Relaxed crystal structures

CaNdCoO4 (I4mm), relaxed in r2SCAN+U:
{"group": "I4mm", "cell": {"a": 3.725, "c": 11.904}, "sites": [["Ca", "2a", 0, 0, 0], ["Nd", "2a", 0, 0, 0.2792], ["Co", "2a", 0, 0, 0.6331], ["O", "2a", 0, 0, 0.4731], ["O", "2a", 0, 0, 0.8046], ["O", "4b", 0, 0.5, 0.1423]]}

TmCoO3 (Pnma), relaxed in r2SCAN+U:
{"group": "Pnma", "cell": {"a": 5.397, "b": 7.281, "c": 5.057}, "sites": [["Tm", "4c", 0.0756, 0.25, 0.4783], ["Co", "4a", 0, 0, 0], ["O", "4c", 0.468, 0.25, 0.6068], ["O", "8d", 0.1968, 0.553, 0.6901]]}

Li2BiCo3O8 (R-3m), relaxed in r2SCAN+U:
{"group": "R-3m", "cell": {"a": 5.724, "c": 15.006}, "sites": [["Li", "6c", 0, 0, 0.3771], ["Bi", "3a", 0, 0, 0], ["Co", "9d", 0.5, 0, 0.5], ["O", "6c", 0, 0, 0.2335], ["O", "18h", 0.1561, 0.8439, 0.0961]]}

CaNdAlO4 (I4mm), relaxed in r2SCAN+U:
{"group": "I4mm", "cell": {"a": 3.675, "c": 12.171}, "sites": [["Ca", "2a", 0, 0, 0], ["Nd", "2a", 0, 0, 0.2844], ["Al", "2a", 0, 0, 0.6323], ["O", "2a", 0, 0, 0.4769], ["O", "2a", 0, 0, 0.8109], ["O", "4b", 0, 0.5, 0.1447]]}
